Relaxed surfaces of Ba3ZnO4 (Pnma)

Miller indices refer to the conventional cell with roughly a = 8.0 Å, b = 9.4 Å, c = 8.1 Å. A slab's termination, or an adsorbate's site, needn't be the most stable one. Unless it was free, the lattice is the bulk crystal's, which may come from another functional.

A (010) slab (24 Ba, 32 O and 8 Zn atoms), relaxed in r2SCAN with the first 32 atoms held:
64
Lattice="7.8034 0 0 0 7.8733 0 0 0 32.4825" pbc="T T F"
O 1.515 4.158 12.536
O 5.416 7.652 12.536
Ba 0.186 1.786 12.592
Ba 4.087 2.15 12.592
O 2.387 0.221 13.448
O 6.289 3.715 13.448
Ba 3.716 5.723 13.392
Ba 7.618 6.087 13.392
Ba 5.378 0.578 15.31
O 7.796 0.849 15.31
O 3.895 3.087 15.31
Ba 1.476 3.358 15.31
Zn 5.692 3.962 15.31
O 1.628 5.837 15.31
O 5.529 5.973 15.31
Zn 1.79 7.848 15.31
O 2.387 0.221 17.172
O 6.289 3.715 17.172
Ba 3.716 5.723 17.228
Ba 7.618 6.087 17.228
Ba 0.186 1.786 18.028
Ba 4.087 2.15 18.028
O 1.515 4.158 18.084
O 5.416 7.652 18.084
Zn 6.013 0.025 19.946
O 2.274 1.9 19.946
O 6.176 2.037 19.946
Zn 2.112 3.912 19.946
Ba 6.327 4.515 19.946
O 3.909 4.786 19.946
O 0.007 7.024 19.946
Ba 2.425 7.295 19.946
O 5.828 3.984 8.116
Ba 3.826 5.565 8.078
Ba 7.728 6.245 8.078
O 1.926 7.826 8.116
Ba 4.359 1.853 8.659
Ba 0.458 2.084 8.659
O 1.469 4.415 8.897
O 5.371 7.395 8.897
O 2.41 1.986 10.53
O 6.312 1.951 10.53
Ba 6.314 4.509 10.645
Ba 2.412 7.301 10.645
Zn 2.184 3.968 10.699
O 3.894 4.933 10.725
O 7.795 6.877 10.725
Zn 6.086 7.842 10.699
Ba 0.257 1.838 21.867
Ba 4.159 2.099 21.867
O 1.646 4.116 21.916
O 5.548 7.694 21.916
O 2.316 0.131 22.524
O 6.218 3.806 22.524
Ba 3.817 5.882 22.672
Ba 7.718 5.928 22.672
Zn 5.55 4.019 24.35
Zn 1.648 7.791 24.35
O 5.736 5.853 24.634
O 1.834 5.957 24.634
O 0.416 1.302 24.654
O 4.318 2.634 24.654
Ba 5.843 0.438 24.895
Ba 1.941 3.498 24.895

A (111) slab (36 Ba, 48 O and 12 Zn atoms), relaxed in r2SCAN with the first 44 atoms held:
96
Lattice="11.0852 0 0 5.4932 10.8026 0 0 0 31.3494" pbc="T T F"
O 8.085 0.711 12.345
Ba 4.355 3.9 12.309
Ba 12.124 9.297 12.315
O 0.549 0.545 12.624
Ba 12.332 5.926 12.657
Ba 3.375 0.179 13.236
Ba 7.611 5.508 13.356
Ba 15.232 10.564 13.935
O 10.437 5.143 13.968
O 2.901 4.976 14.247
Ba 6.631 1.787 14.283
Ba 4.355 7.192 14.277
O 7.017 8.164 14.32
Ba 1.35 2.61 14.467
O 12.873 8.004 14.587
O 10.735 10.141 14.641
O 9.198 2.445 14.852
Ba 9.636 7.744 14.914
O 6.101 4.529 14.994
O 3.97 2.285 15.119
Zn 4.215 4.19 15.561
Zn 9.794 4.172 15.592
Zn 6.771 9.456 15.788
Zn 12.278 9.474 15.758
O 1.523 0.559 16.231
Ba 12.435 5.902 16.435
O 4.885 9.117 16.355
O 7.38 0.399 16.498
O 11.337 3.505 16.708
O 9.198 5.642 16.763
Ba 4.143 0.234 16.882
O 3.97 5.482 17.03
Ba 9.947 1.056 17.066
Ba 6.631 6.454 17.072
O 8.085 8.67 17.102
Ba 6.839 3.082 17.415
O 11.634 8.504 17.381
Ba 14.46 8.138 17.993
Ba 2.118 2.665 18.113
O 4.944 2.299 18.725
Ba 9.739 7.72 18.692
O 8.493 2.132 19.004
Ba 9.947 4.349 19.034
Ba 6.631 9.746 19.041
Ba 6.759 9.167 8.268
Ba 13.31 7.613 8.631
O 4.603 8.382 9.155
O 8.109 7.624 9.446
O 6.989 0.683 9.465
Ba 11.864 4.213 9.588
Ba 10.159 10.534 9.685
Ba 7.411 5.206 9.804
O 10.705 2.098 9.927
O 11.414 8.232 9.922
O 7.528 10.793 9.933
Ba 14.829 10.798 10.125
O 13.894 5.95 10.274
Zn 9.763 7.344 10.587
O 9.846 5.354 10.697
Zn 4.253 7.182 10.83
Zn 1.187 1.417 10.964
Zn 6.812 1.713 11.078
O 5.779 6.247 11.645
O 1.704 3.244 11.729
O 7.138 3.529 11.73
Ba 6.822 8.759 11.742
O 5.029 1.24 11.812
O 14.904 8.609 12.132
Ba 9.726 3.033 12.226
O 9.478 8.503 12.204
O 12.594 5.143 19.146
Ba 12.345 10.613 19.123
O 7.168 5.037 19.217
O 11.549 1.603 19.537
Ba 4.164 4.887 19.607
O 14.934 10.117 19.619
O 9.282 10.402 19.621
O 5.207 7.399 19.704
Zn 9.766 1.13 20.272
Zn 4.306 1.426 20.385
Zn 6.733 6.464 20.519
O 12.226 8.292 20.652
Zn 12.308 6.302 20.762
O 8.177 7.696 21.075
Ba 7.243 2.848 21.224
O 5.874 0.746 21.423
O 3.458 2.854 21.416
O 10.657 5.414 21.427
Ba 14.66 8.44 21.546
Ba 11.913 3.112 21.665
Ba 10.208 9.433 21.762
O 9.589 2.16 21.884
O 13.962 6.022 21.904
O 6.384 5.264 22.195
Ba 8.761 6.033 22.718
Ba 4.227 4.479 23.081
